Relaxed point defects in In3CuTe2Sb2 (C2)

Each is one defect in a periodic cell, named by the atoms that it adds and removes. Nearby atoms may have rearranged, and its site needn't be the most stable one. Unless it was free, the lattice is the bulk crystal's, which may come from another functional.

One Te vacancy (Cu6In18Sb12Te11, charge +2), relaxed in r2SCAN+rVV10:
47
Lattice="-4.2935 9.5618 -5.7147 4.2935 9.5618 5.7147 5.665 0 -11.3837" pbc="T T T"
Sb 2.051 11.283 -15.254
In 2.875 6.292 -12.985
In 3.216 12.403 -13.019
Te 0.595 7.846 -12.12
Te 3.607 4.649 -10.733
Te 3.644 11.004 -10.618
In 1.325 9.441 -9.866
Sb 6.433 8.113 -9.514
Sb -0.723 11.294 -9.507
Sb 6.358 14.464 -9.534
In 4.095 6.763 -8.927
In 4.299 0.119 -8.522
In 4.319 12.879 -8.538
Sb 2.119 8.087 -7.529
Sb 2.212 14.361 -7.467
In -0.007 6.28 -7.262
In 7.171 9.484 -7.194
In 0.034 12.633 -7.191
Te -2.262 7.871 -6.452
Te 4.9 11.047 -6.408
Cu 2.871 9.668 -5.699
Cu 2.816 16.072 -5.694
Cu 2.383 2.983 -5.563
Te 0.727 4.733 -4.968
Te 7.93 7.856 -4.95
Te 0.803 11.011 -4.966
In -1.495 9.446 -4.193
In 5.591 12.689 -4.167
In 5.727 6.478 -3.772
Sb 3.49 8.098 -3.818
Sb 3.483 14.484 -3.836
In 1.443 0.161 -2.865
In 1.408 6.522 -2.816
In 1.421 12.87 -2.847
Sb -0.69 8.106 -1.884
Sb 6.471 11.267 -1.948
Sb -0.669 14.502 -1.876
In 4.332 9.508 -1.526
Te 2.047 4.657 -0.731
Te 2.053 11.065 -0.709
Cu 0.005 3.282 -0.03
Cu 0.027 9.644 -0.009
Cu 0.02 16.037 0.01
Te 5.069 7.887 0.725
In 2.817 6.245 1.503
In 2.79 12.648 1.564
Sb 3.628 11.263 3.833

One Te vacancy (Cu6In18Sb12Te11, charge -2), relaxed in r2SCAN+rVV10:
47
Lattice="-4.2935 9.5618 -5.7147 4.2935 9.5618 5.7147 5.665 0 -11.3837" pbc="T T T"
Sb 2.09 11.605 -14.889
In 2.856 6.299 -13.031
Te 0.611 7.914 -12.131
Cu 5.632 3.214 -11.306
Cu 5.589 9.638 -11.349
Te 3.549 4.696 -10.791
Te 3.595 11.243 -10.848
In 1.599 9.449 -9.867
Sb 6.296 14.443 -9.575
Sb -0.588 11.237 -9.471
Sb 6.163 8.049 -9.438
In 4.352 0.206 -8.611
In 4.233 12.812 -8.528
In 4.499 5.924 -8.253
Sb 2.39 7.902 -7.646
Sb 2.221 14.519 -7.572
In 0.063 6.392 -7.258
In 7.229 9.409 -7.242
In 0.123 12.722 -7.187
In 6.398 4.018 -6.893
Te 4.922 11.009 -6.391
Te -2.226 7.975 -6.34
Cu 2.913 9.475 -5.722
Cu 2.865 16.065 -5.663
Cu 2.533 2.961 -5.549
Te 0.776 4.692 -4.996
Te 0.878 10.972 -4.994
Te 7.936 7.845 -4.941
In 5.772 5.723 -4.509
In 5.569 12.759 -4.2
In -1.545 9.684 -4.043
Sb 3.726 7.823 -3.948
Sb 3.39 14.49 -3.738
In 1.492 0.178 -2.857
In 1.498 6.521 -2.86
In 1.271 12.849 -2.808
Sb 6.463 11.293 -1.977
Sb -0.654 8.087 -1.904
Sb -0.856 14.508 -1.938
In 4.396 9.406 -1.695
Te 2.028 4.666 -0.694
Te 2.054 10.959 -0.737
Cu 0.017 16.033 -0.114
Te 5.098 7.934 0.696
In 2.747 6.425 1.515
In 2.771 12.637 1.534
Sb 3.653 11.273 3.831

One Te vacancy (Cu6In18Sb12Te11, charge -1, atomic moments summing to 0.6 μB), relaxed in r2SCAN+rVV10:
47
Lattice="-4.2935 9.5618 -5.7147 4.2935 9.5618 5.7147 5.665 0 -11.3837" pbc="T T T"
Sb 2.062 11.569 -14.951
In 2.871 6.284 -12.99
In 2.232 13.452 -12.646
Te 0.604 7.895 -12.142
Cu 5.586 9.667 -11.374
Cu 5.631 3.246 -11.335
Te 3.58 11.234 -10.842
Te 3.583 4.705 -10.714
In 1.551 9.446 -9.882
Sb 6.202 8.064 -9.451
Sb -0.616 11.24 -9.474
Sb 6.32 14.433 -9.544
In 4.32 0.184 -8.604
In 4.243 12.812 -8.526
In 4.501 6.057 -8.219
Sb 2.352 7.95 -7.624
Sb 2.203 14.524 -7.642
In 0.054 6.388 -7.273
In 7.229 9.422 -7.228
In 0.118 12.717 -7.196
Te 4.9 10.999 -6.385
Te -2.215 7.975 -6.34
Cu 2.878 9.498 -5.682
Cu 2.846 16.052 -5.696
Cu 2.51 2.968 -5.547
Te 0.762 4.699 -5.007
Te 7.927 7.829 -4.956
Te 0.863 10.991 -4.987
In 5.707 5.769 -4.588
In 5.59 12.734 -4.197
In -1.534 9.669 -4.041
Sb 3.691 7.837 -3.934
Sb 3.422 14.484 -3.777
In 1.483 0.17 -2.851
In 1.479 6.511 -2.856
In 1.315 12.85 -2.812
Sb 6.45 11.279 -1.962
Sb -0.66 8.086 -1.894
Sb -0.796 14.51 -1.915
In 4.389 9.395 -1.674
Te 2.041 4.669 -0.691
Te 2.063 10.968 -0.73
Cu 0.049 16.033 -0.072
Te 5.095 7.923 0.707
In 2.77 6.404 1.527
In 2.785 12.63 1.538
Sb 3.653 11.273 3.838

One Sb vacancy (Cu6In18Sb11Te12, charge -3), relaxed in r2SCAN+rVV10:
47
Lattice="-4.2935 9.5618 -5.7147 4.2935 9.5618 5.7147 5.665 0 -11.3837" pbc="T T T"
In 0.577 10.084 -14.585
In 2.681 12.195 -13.343
In 2.852 6.408 -12.9
Te 0.562 7.981 -12.177
Cu 5.601 15.931 -11.46
Cu 5.654 9.552 -11.394
Te 3.663 11.046 -10.67
Te 3.597 4.688 -10.628
In 1.379 9.473 -9.883
Sb 6.363 8.062 -9.472
Sb -0.757 11.284 -9.484
Sb 6.343 14.48 -9.454
In 4.269 6.487 -8.455
In -2.777 9.588 -8.508
In 4.26 12.833 -8.531
Sb 2.149 8.087 -7.566
Sb 2.174 14.464 -7.6
In -0.011 6.311 -7.196
In 0.119 12.611 -7.16
In 7.183 9.391 -7.146
Te 4.883 4.598 -6.407
Te -2.265 7.831 -6.326
Te 4.946 11.048 -6.345
Cu 2.79 3.241 -5.711
Cu 2.919 9.586 -5.656
Cu 2.904 15.993 -5.701
Te 0.777 4.674 -4.931
Te 7.889 7.813 -4.903
Te 0.875 10.994 -4.947
In 5.618 6.246 -4.205
In -2.1 10.142 -4.205
In 5.627 12.615 -3.983
Sb 3.523 14.447 -3.77
Sb 3.504 8.039 -3.73
In 1.268 6.605 -2.797
In 1.379 12.877 -2.842
Sb -0.836 8.302 -2.067
Sb 6.641 11.137 -1.865
Sb -0.833 14.253 -1.824
In 4.402 9.51 -1.514
Te 2.091 4.696 -0.662
Te 2.059 11.033 -0.663
Cu -0.103 3.496 -0.302
Te 5.107 7.816 0.748
In 2.782 12.655 1.612
In 2.832 6.251 1.682
Sb 3.665 11.176 3.85

One Sb vacancy (Cu6In18Sb11Te12, charge -1), relaxed in r2SCAN+rVV10:
47
Lattice="-4.2935 9.5618 -5.7147 4.2935 9.5618 5.7147 5.665 0 -11.3837" pbc="T T T"
In 0.861 10.114 -14.345
In 2.557 12.316 -13.141
In 2.906 6.321 -12.879
Te 0.643 7.975 -12.187
Cu 5.47 15.89 -11.423
Te 3.707 11.065 -10.659
Te 3.614 4.695 -10.59
In 1.412 9.492 -9.87
Sb 6.372 8.126 -9.458
Sb -0.749 11.279 -9.521
Sb 6.35 14.475 -9.458
In 4.266 6.561 -8.453
In 4.272 12.857 -8.499
Sb 2.169 14.47 -7.58
Sb 2.105 8.104 -7.544
In 0.009 6.256 -7.257
In 0.071 12.636 -7.208
In 7.143 9.423 -7.085
Te -2.369 7.693 -6.492
Te 4.888 4.737 -6.341
Te 4.81 11.028 -6.324
Cu 2.862 3.252 -5.735
Cu 2.913 16.026 -5.715
Cu 2.66 9.687 -5.618
Te 0.799 4.63 -5.004
Te 0.466 10.961 -4.914
Te 7.968 7.952 -4.797
In 5.665 6.357 -4.142
In -2.137 9.419 -4.135
In 5.638 12.613 -4.041
Sb 3.515 8.127 -3.793
Sb 3.487 14.408 -3.823
In 1.381 6.542 -2.895
In 1.323 12.83 -2.869
In 1.465 0.097 -2.826
Sb -0.713 8.171 -1.959
Sb 6.818 11.188 -1.95
Sb -0.88 14.231 -1.865
In 4.55 9.485 -1.569
Te 2.096 4.744 -0.703
Te 2.181 11.031 -0.729
Cu -0.109 3.578 -0.373
Cu 0.076 9.635 -0.022
Te 5.124 7.835 0.738
In 2.783 12.656 1.572
In 2.807 6.283 1.651
Sb 3.614 11.219 3.85

One Sb vacancy (Cu6In18Sb11Te12, charge -2, atomic moments summing to 0.6 μB), relaxed in r2SCAN+rVV10:
47
Lattice="-4.2935 9.5618 -5.7147 4.2935 9.5618 5.7147 5.665 0 -11.3837" pbc="T T T"
In 0.645 10.092 -14.503
In 2.667 12.208 -13.29
In 2.877 6.373 -12.894
Te 0.596 7.99 -12.191
Cu 5.564 15.935 -11.427
Te 3.682 11.056 -10.655
Te 3.622 4.691 -10.62
In 1.395 9.482 -9.88
Sb 6.374 8.082 -9.453
Sb -0.754 11.283 -9.5
Sb 6.353 14.475 -9.453
In -2.799 9.622 -8.517
In 4.27 12.844 -8.512
In 4.275 6.508 -8.448
Sb 2.131 8.084 -7.57
Sb 2.173 14.468 -7.595
In -0.002 6.287 -7.228
In 0.094 12.632 -7.188
In 7.154 9.407 -7.11
Te 4.903 4.635 -6.389
Te -2.287 7.791 -6.387
Te 4.863 11.035 -6.327
Cu 2.825 3.249 -5.719
Cu 2.909 16.021 -5.721
Cu 2.765 9.633 -5.649
Te 0.788 4.656 -4.968
Te 7.917 7.87 -4.854
Te 0.664 10.991 -4.926
In 5.632 6.277 -4.188
In -2.129 9.814 -4.118
In 5.634 12.634 -4.031
Sb 3.511 8.081 -3.776
Sb 3.51 14.444 -3.805
In 1.363 12.872 -2.856
In 1.329 6.575 -2.846
Sb -0.77 8.235 -2.004
Sb 6.691 11.184 -1.907
Sb -0.833 14.258 -1.822
In 4.461 9.494 -1.541
Te 2.098 4.721 -0.677
Te 2.101 11.026 -0.696
Cu -0.088 3.507 -0.323
Cu 0.019 9.578 0.005
Te 5.116 7.831 0.744
In 2.785 12.648 1.591
In 2.831 6.262 1.68
Sb 3.637 11.189 3.851

One Cu vacancy (Cu5In18Sb12Te12, charge -1), relaxed in r2SCAN+rVV10:
47
Lattice="-4.2935 9.5618 -5.7147 4.2935 9.5618 5.7147 5.665 0 -11.3837" pbc="T T T"
Sb 2.004 11.376 -15.393
In 2.849 12.622 -13.015
In 2.869 6.267 -12.891
Te 0.579 7.874 -12.128
Te 3.666 4.625 -10.694
Te 3.614 11.045 -10.703
In 1.326 9.48 -9.862
Sb 6.348 8.076 -9.485
Sb -0.794 11.269 -9.499
Sb 6.36 14.449 -9.485
In 4.313 0.173 -8.569
In 4.227 6.471 -8.578
In 4.251 12.868 -8.541
Sb 2.163 8.082 -7.59
Sb 2.156 14.468 -7.59
In 0.034 6.298 -7.225
In 7.236 9.504 -7.248
In 0.014 12.703 -7.229
Te 4.876 4.663 -6.406
Te -2.255 7.858 -6.421
Te 4.888 11.039 -6.398
Cu 2.833 3.244 -5.69
Cu 2.831 9.633 -5.694
Cu 2.832 16.014 -5.694
Te 0.789 4.665 -4.979
Te 7.92 7.858 -4.963
Te 0.775 11.038 -4.987
In 5.629 6.297 -4.16
In 5.648 12.703 -4.156
In -1.573 9.506 -4.136
Sb 3.501 8.083 -3.797
Sb 3.507 14.469 -3.797
In 1.35 0.17 -2.817
In 1.435 6.475 -2.808
In 1.412 12.869 -2.845
Sb -0.686 8.076 -1.899
Sb 6.459 11.271 -1.884
Sb -0.696 14.452 -1.902
In 4.34 9.481 -1.525
Te 1.996 4.626 -0.694
Te 2.051 11.045 -0.683
Cu 0 9.613 0
Cu 0 15.988 0
Te 5.083 7.873 0.741
In 2.793 6.268 1.503
In 2.816 12.622 1.627
Sb 3.66 11.373 4.007

One In vacancy (Cu6In17Sb12Te12, charge -3), relaxed in r2SCAN+rVV10:
47
Lattice="-4.2935 9.5618 -5.7147 4.2935 9.5618 5.7147 5.665 0 -11.3837" pbc="T T T"
Sb 1.613 11.007 -15.032
In 2.812 12.626 -13.135
In 2.765 6.384 -12.845
Te 0.524 7.994 -12.248
Cu 5.639 9.628 -11.414
Cu 5.579 16.015 -11.357
Cu 5.729 3.131 -11.207
Te 3.64 4.674 -10.687
Te 3.597 11.079 -10.722
In 1.307 9.421 -9.954
Sb -0.788 11.281 -9.555
Sb 6.345 8.126 -9.476
Sb 6.345 14.493 -9.448
In 4.249 6.497 -8.539
In 4.249 12.854 -8.539
Sb 2.155 8.127 -7.602
Sb 2.155 14.494 -7.628
In 0.043 12.682 -7.267
In 0.031 6.319 -7.238
In 7.195 9.42 -7.126
Te 4.86 4.674 -6.393
Te -2.272 7.855 -6.391
Te 4.904 11.078 -6.357
Cu 2.771 3.132 -5.87
Cu 2.861 9.629 -5.665
Cu 2.922 16.015 -5.719
Te 0.821 4.648 -5.016
Te 0.779 11.055 -4.993
Te 7.976 7.994 -4.831
In 5.736 6.383 -4.234
In -1.671 9.64 -4.126
In 5.687 12.626 -3.945
Sb 3.545 8.099 -3.75
Sb 3.542 14.451 -3.806
In 1.418 0.115 -2.847
In 1.417 6.514 -2.848
In 1.417 12.89 -2.847
Sb 6.886 11.009 -2.046
Sb -0.71 8.099 -1.946
Sb -0.708 14.452 -1.888
In 4.505 9.64 -1.57
Te 2.013 4.648 -0.678
Te 2.056 11.055 -0.701
Te 5.108 7.857 0.696
In 2.805 6.319 1.542
In 2.792 12.682 1.574
Sb 3.624 11.281 3.861

One In vacancy (Cu6In17Sb12Te12, charge -2, atomic moments summing to 0.6 μB), relaxed in r2SCAN+rVV10:
47
Lattice="-4.2935 9.5618 -5.7147 4.2935 9.5618 5.7147 5.665 0 -11.3837" pbc="T T T"
Sb 1.575 11.09 -15.054
In 2.815 12.624 -13.09
In 2.754 6.379 -12.869
Te 0.534 8.022 -12.279
Cu 5.544 16.022 -11.365
Cu 5.658 3.174 -11.274
Te 3.611 4.701 -10.696
Te 3.633 11.062 -10.729
In 1.322 9.415 -9.968
Sb 6.354 8.128 -9.468
Sb -0.764 11.272 -9.529
Sb 6.333 14.492 -9.47
In 4.25 6.506 -8.54
In 4.249 12.852 -8.539
Sb 2.147 8.129 -7.61
Sb 2.166 14.494 -7.61
In 0.025 6.324 -7.241
In 0.053 12.682 -7.246
In 7.178 9.414 -7.11
Te 4.888 4.701 -6.384
Te -2.298 7.851 -6.394
Te 4.868 11.062 -6.35
Cu 2.842 3.174 -5.803
Cu 2.801 9.639 -5.661
Cu 2.958 16.021 -5.713
Te 0.82 4.635 -5.033
Te 0.694 11.032 -4.964
Te 7.966 8.022 -4.8
In 5.745 6.379 -4.211
In -1.744 9.561 -4.083
In 5.685 12.624 -3.989
Sb 3.535 8.082 -3.781
Sb 3.538 14.444 -3.801
In 1.418 0.124 -2.848
In 1.416 6.482 -2.848
In 1.417 12.866 -2.847
Sb 6.923 11.091 -2.023
Sb -0.701 8.083 -1.913
Sb -0.703 14.444 -1.893
In 4.578 9.561 -1.612
Te 2.014 4.635 -0.662
Te 2.141 11.033 -0.73
Cu 0.036 9.639 -0.032
Te 5.134 7.85 0.699
In 2.81 6.323 1.546
In 2.782 12.68 1.553
Sb 3.6 11.27 3.836

One interstitial Te atom (Cu6In18Sb12Te13, charge -2), relaxed in r2SCAN+rVV10:
49
Lattice="-4.2935 9.5618 -5.7147 4.2935 9.5618 5.7147 5.665 0 -11.3837" pbc="T T T"
Sb 2.016 11.236 -15.267
In 0.006 9.67 -14.091
In 2.912 12.676 -13.07
In 2.823 6.18 -12.968
Te 0.66 7.795 -11.934
Te 3.606 11.094 -10.832
Te 3.616 4.608 -10.679
Te 4.149 16.701 -10.024
In 1.42 9.499 -9.796
Sb 6.344 8.075 -9.574
Sb 6.523 14.347 -9.624
Sb -0.689 11.305 -9.417
In 4.015 13.25 -8.947
In 4.28 6.481 -8.602
Sb 1.951 14.573 -7.626
Sb 2.255 8.084 -7.548
In 6.845 9.788 -7.445
In 0.177 6.227 -7.314
Sb 2.329 1.83 -7.156
In 0.002 12.666 -7.102
Te 4.531 11.461 -6.903
Te -2.055 7.878 -6.534
Te 5.021 4.777 -6.393
Cu 2.87 9.826 -5.807
Cu 2.918 15.881 -5.674
Cu 3.04 3.502 -5.419
Te 0.879 4.762 -4.944
Te 0.764 11.003 -4.921
Te 6.59 9.876 -4.7
In 5.666 6.535 -4.186
In -1.542 9.435 -4.169
In 5.757 12.459 -4.006
Sb 3.5 8.28 -3.857
Sb 3.636 14.312 -3.822
In 1.468 0.092 -2.959
In 1.444 6.65 -2.84
In 1.493 12.827 -2.827
Sb -0.605 14.445 -1.967
Sb -0.768 8.052 -1.881
In 4.486 9.565 -1.53
Te 1.971 4.704 -0.731
Te 2.096 11.004 -0.687
Cu 0.344 15.915 -0.177
Cu -0.034 3.213 -0.064
Cu -0.014 9.646 -0.059
Te 5.149 7.779 0.678
In 2.822 6.3 1.507
In 2.994 12.587 1.586
Sb 3.666 11.124 3.821

One interstitial Te atom (Cu6In18Sb12Te13, charge -1, atomic moments summing to 0.6 μB), loosely relaxed in r2SCAN+rVV10:
49
Lattice="-4.2935 9.5618 -5.7147 4.2935 9.5618 5.7147 5.665 0 -11.3837" pbc="T T T"
Sb 2.03 11.253 -15.271
In 0.045 9.748 -13.999
In 2.919 12.679 -13.049
In 2.83 6.234 -12.929
Te 0.642 7.821 -11.911
Te 3.62 11.09 -10.793
Te 3.605 4.625 -10.676
Te 4.183 16.761 -10.045
In 1.417 9.514 -9.773
Sb 6.337 8.055 -9.608
Sb 6.444 14.399 -9.558
Sb -0.709 11.314 -9.467
In 4.026 13.162 -8.839
In 4.277 6.486 -8.581
Sb 1.99 14.552 -7.558
Sb 2.259 8.099 -7.533
In 6.947 9.76 -7.517
Sb 2.245 1.857 -7.259
In 0.166 6.261 -7.33
In 0.005 12.651 -7.139
Te 4.614 11.385 -6.778
Te -2.074 7.896 -6.538
Te 4.999 4.75 -6.398
Cu 2.891 9.776 -5.741
Cu 2.895 15.924 -5.622
Cu 2.97 3.478 -5.489
Te 0.844 4.79 -4.967
Te 0.778 10.997 -4.948
Te 6.707 9.652 -4.775
In -1.533 9.441 -4.18
In 5.664 6.429 -4.148
In 5.735 12.421 -4.126
Sb 3.517 8.209 -3.828
Sb 3.646 14.323 -3.821
In 1.449 0.132 -2.945
In 1.489 12.841 -2.867
In 1.433 6.624 -2.826
Sb -0.604 14.442 -1.972
Sb -0.753 8.073 -1.887
In 4.453 9.536 -1.522
Te 1.996 4.689 -0.729
Te 2.083 11.022 -0.719
Cu 0.345 15.908 -0.181
Cu -0.007 9.661 -0.064
Cu -0.035 3.252 -0.048
Te 5.128 7.814 0.7
In 2.823 6.295 1.505
In 2.939 12.648 1.497
Sb 3.66 11.245 3.767

One interstitial Sb atom (Cu6In18Sb13Te12, charge +1), loosely relaxed in r2SCAN+rVV10:
49
Lattice="-4.2935 9.5618 -5.7147 4.2935 9.5618 5.7147 5.665 0 -11.3837" pbc="T T T"
Sb 2.017 11.254 -15.182
In 2.919 6.234 -12.91
In 2.93 12.64 -12.878
Te 0.596 7.795 -12.176
Cu 5.638 3.35 -11.343
Te 3.64 10.968 -10.666
Te 3.5 4.604 -10.581
In 1.357 9.374 -9.909
Sb -0.737 11.185 -9.614
Sb 6.382 8.151 -9.39
Sb 6.387 14.397 -9.446
In 4.234 12.85 -8.557
In 4.304 6.476 -8.531
Sb 2.182 8.028 -7.612
Sb 2.101 14.345 -7.548
In 0.05 6.246 -7.31
In 0.076 12.4 -7.265
In 7.233 9.529 -7.138
Te -2.209 7.842 -6.453
Te 4.894 4.6 -6.431
Te 4.948 11.079 -6.424
Cu 3.032 9.55 -5.796
Cu 2.849 15.962 -5.76
Cu 2.865 3.204 -5.745
Sb -1.709 13.175 -5.242
Te 0.78 4.572 -5.11
Te 7.932 7.762 -4.973
Te 1 10.846 -4.935
In -1.478 9.506 -4.269
In 5.641 6.131 -4.138
In 5.52 12.612 -4.091
Sb 3.639 8.04 -3.889
Sb 3.454 14.434 -3.841
In 1.281 6.707 -3.326
In 1.461 0.091 -2.891
In 8.401 9.586 -2.857
In 1.429 12.799 -2.836
Sb -0.748 8.173 -1.959
Sb 6.38 11.202 -1.849
Sb -0.561 14.411 -1.667
In 4.29 9.353 -1.514
Te 1.116 5.599 -0.741
Te 2.066 10.978 -0.688
Cu 0.025 9.585 0.015
Cu 0.11 16.031 0.138
Te 5.098 7.766 0.731
In 2.813 12.591 1.564
In 2.852 6.354 1.84
Sb 3.724 11.275 3.859

One interstitial Sb atom (Cu6In18Sb13Te12, charge +3), relaxed in r2SCAN+rVV10:
49
Lattice="-4.2935 9.5618 -5.7147 4.2935 9.5618 5.7147 5.665 0 -11.3837" pbc="T T T"
Sb 2.07 11.353 -15.206
In 2.884 6.376 -12.987
In 3.253 12.671 -13.014
Te 0.611 7.969 -12.125
Te 3.697 4.767 -10.746
Te 3.643 11.073 -10.63
In 1.403 9.418 -9.751
Sb 6.361 8.161 -9.511
Sb 6.292 14.538 -9.501
Sb -0.809 11.211 -9.218
In 4.2 6.634 -8.66
In 4.257 12.923 -8.535
Sb 2.238 14.575 -7.562
Sb 2.186 8.097 -7.426
In 0.042 6.317 -7.232
In 7.117 9.563 -7.236
In 0.085 12.912 -7.132
Te 5.242 4.881 -6.521
Te -2.198 7.929 -6.41
Te 4.881 11.141 -6.369
Sb 4.48 2.149 -6.218
Cu 2.847 9.781 -5.666
Cu 2.899 16.138 -5.704
Cu 2.16 2.795 -5.458
Te 7.912 7.84 -5.092
Te 0.779 11.13 -5.02
Te 0.672 4.718 -4.933
In 5.693 12.884 -4.257
In -1.484 9.551 -4.178
In 5.63 6.4 -4.059
Sb 3.496 8.175 -3.841
Sb 3.563 14.581 -3.839
In 8.563 9.616 -3.001
In 1.557 12.902 -2.905
In 1.431 6.571 -2.831
Sb 6.301 11.18 -2.076
Sb -0.667 8.157 -1.918
Sb -0.451 14.565 -1.94
In 4.143 9.433 -1.424
Te 2.029 4.752 -0.699
Te 2.006 11.128 -0.675
Cu 0.042 3.319 0.011
Cu -0.009 9.677 -0.016
Cu 0.07 16.096 -0.005
Te 5.092 7.857 0.719
In 2.773 6.325 1.57
In 2.699 12.717 1.61
In 5.485 9.619 2.89
Sb 3.571 11.354 3.875

One interstitial Sb atom (Cu6In18Sb13Te12, charge -1), loosely relaxed in r2SCAN+rVV10:
49
Lattice="-4.2935 9.5618 -5.7147 4.2935 9.5618 5.7147 5.665 0 -11.3837" pbc="T T T"
In 2.864 6.401 -12.951
In 2.822 12.567 -13.035
Te 0.481 7.85 -12.156
Cu 5.575 9.634 -11.385
Cu 5.57 15.947 -11.39
Cu 5.681 3.377 -11.32
Te 3.587 4.759 -10.7
Te 3.556 11.055 -10.69
In 1.281 9.466 -9.916
Sb -0.842 11.253 -9.763
Sb 6.345 8.054 -9.548
Sb 6.369 14.497 -9.482
Sb 5.893 1.671 -9.44
In 4.283 12.878 -8.591
In 4.219 6.559 -8.534
Sb 2.172 8.211 -7.575
In -0.08 12.578 -7.462
Sb 2.146 14.295 -7.525
In 7.317 9.408 -7.303
In 0.1 6.38 -7.236
Te -2.358 7.751 -6.564
Te 4.857 4.658 -6.468
Te 5.137 11.099 -6.518
Cu 2.753 3.339 -5.838
Cu 3.298 9.558 -5.789
Cu 2.715 16.01 -5.746
Te 0.753 4.724 -5.006
Te 7.851 7.801 -4.969
Sb -0.659 11.888 -4.891
In -1.948 9.485 -4.363
In 5.57 12.735 -4.225
In 5.702 6.071 -4.118
Te 1.713 10.633 -4.149
Sb 3.664 7.928 -3.841
Sb 3.54 14.606 -3.806
In 1.285 6.715 -2.985
In 1.44 0.118 -2.937
In 8.137 9.655 -2.775
In 1.63 12.984 -2.58
Sb -0.812 8.305 -2.057
Sb 6.135 11.336 -1.887
Sb -0.729 14.413 -1.892
In 4.087 9.483 -1.524
Te 1.916 4.833 -0.918
Te 1.992 11.104 -0.386
Te 4.984 7.852 0.671
In 2.749 6.187 1.478
In 2.845 12.708 1.755
Sb 3.743 11.259 3.944

One interstitial Sb atom (Cu6In18Sb13Te12, charge -3), loosely relaxed in r2SCAN+rVV10:
49
Lattice="-4.2935 9.5618 -5.7147 4.2935 9.5618 5.7147 5.665 0 -11.3837" pbc="T T T"
Sb 2.068 11.426 -15.241
In 3.008 6.299 -12.787
In 2.838 12.557 -12.804
Te 0.531 8.246 -12.465
Cu 5.584 9.72 -11.218
Te 4.05 4.577 -10.684
Te 3.593 11.165 -10.486
In 1.439 9.338 -9.962
Sb 6.57 8.07 -9.545
Sb -0.679 11.127 -9.496
Sb 6.467 14.569 -9.449
In 3.989 0.634 -8.706
In 4.469 6.489 -8.628
In -2.812 9.613 -8.467
In 0.753 5.179 -7.811
In 4.663 13.259 -7.762
Sb 2.092 7.684 -7.741
Sb 2.191 14.564 -7.565
In 0.231 12.595 -7.318
In 7.277 9.444 -7.223
Te 4.65 10.561 -6.886
Te -2.148 7.694 -6.462
Te 4.899 4.681 -6.366
Cu 2.513 9.356 -5.845
Cu 3.004 16.214 -5.759
Cu 2.929 3.223 -5.528
Te 0.547 10.846 -5.051
Sb 5.152 14.629 -5.139
Te 7.955 7.93 -4.923
Te 0.92 4.722 -4.839
In 4.146 12.012 -4.256
In 5.639 6.333 -4.156
In -1.839 9.283 -4.167
Sb 3.572 8.23 -3.814
Sb 2.608 15.243 -3.399
In 1.385 12.717 -3
In 1.436 6.705 -2.813
Sb 6.204 11.831 -1.969
Sb -0.682 8.252 -1.806
Sb -0.707 14.322 -1.836
In 4.32 9.778 -1.545
Te 2.344 4.783 -0.836
Te 1.968 11.129 -0.607
Cu 0.416 3.334 -0.165
Cu -0.009 16.007 -0.039
Te 5.121 8.031 0.598
In 2.995 6.235 1.557
In 2.898 12.743 1.603
Sb 3.712 11.285 3.853

One interstitial Sb atom (Cu6In18Sb13Te12, charge +2, atomic moments summing to 0.5 μB), relaxed in r2SCAN+rVV10:
49
Lattice="-4.2935 9.5618 -5.7147 4.2935 9.5618 5.7147 5.665 0 -11.3837" pbc="T T T"
Sb 2.077 11.355 -15.211
In 2.853 6.384 -12.967
In 3.314 12.63 -13.018
Te 0.576 7.976 -12.124
Cu 5.672 16.091 -11.363
Te 3.661 4.759 -10.739
Te 3.713 11.035 -10.617
In 1.368 9.462 -9.775
Sb 6.378 8.182 -9.535
Sb 6.292 14.532 -9.493
Sb -0.864 11.183 -9.209
In 4.193 6.672 -8.7
In 4.231 0.161 -8.638
In 4.261 12.908 -8.525
Sb 2.207 14.542 -7.576
Sb 2.165 8.113 -7.47
In 0.047 6.306 -7.226
In 7.096 9.536 -7.216
In 0.068 12.846 -7.138
Te 5.319 4.981 -6.615
Te -2.222 7.872 -6.378
Te 4.862 11.119 -6.365
Sb 4.682 2.277 -6.14
Cu 2.837 9.737 -5.665
Cu 2.839 16.146 -5.729
Cu 2.279 2.802 -5.479
Te 7.892 7.883 -5.021
Te 0.793 11.118 -4.988
Te 0.707 4.675 -4.948
In -1.493 9.541 -4.183
In 5.654 12.845 -4.235
In 5.621 6.367 -4.091
Sb 3.572 14.616 -3.864
Sb 3.471 8.12 -3.842
In 1.584 12.936 -2.913
In 1.404 6.531 -2.841
Sb 6.279 11.232 -2.034
Sb -0.674 8.142 -1.922
Sb -0.44 14.57 -1.936
In 4.162 9.457 -1.49
Te 2.026 4.736 -0.693
Te 2.027 11.154 -0.702
Cu 0.047 9.674 -0.064
Cu 0.02 3.321 0.007
Te 5.045 7.886 0.704
In 2.768 6.319 1.572
In 2.709 12.706 1.613
In 5.486 9.592 2.939
Sb 3.545 11.329 3.889
